Relaxed crystal structures

KNdZnTe3 (Cmcm), relaxed in r2SCAN:
{"group": "Cmcm", "cell": {"a": 4.467, "b": 15.7, "c": 11.987}, "sites": [["K", "4c", 0, 0.2493, 0.25], ["Nd", "4a", 0, 0, 0], ["Zn", "4c", 0, 0.5354, 0.25], ["Te", "4c", 0, 0.9303, 0.25], ["Te", "8f", 0, 0.3675, 0.5697]]}

CsNdZnTe3 (Cmcm), relaxed in r2SCAN:
{"group": "Cmcm", "cell": {"a": 4.51, "b": 17.079, "c": 12.016}, "sites": [["Cs", "4c", 0, 0.256, 0.25], ["Nd", "4a", 0, 0, 0], ["Zn", "4c", 0, 0.538, 0.25], ["Te", "4c", 0, 0.9416, 0.25], ["Te", "8f", 0, 0.3775, 0.5655]]}
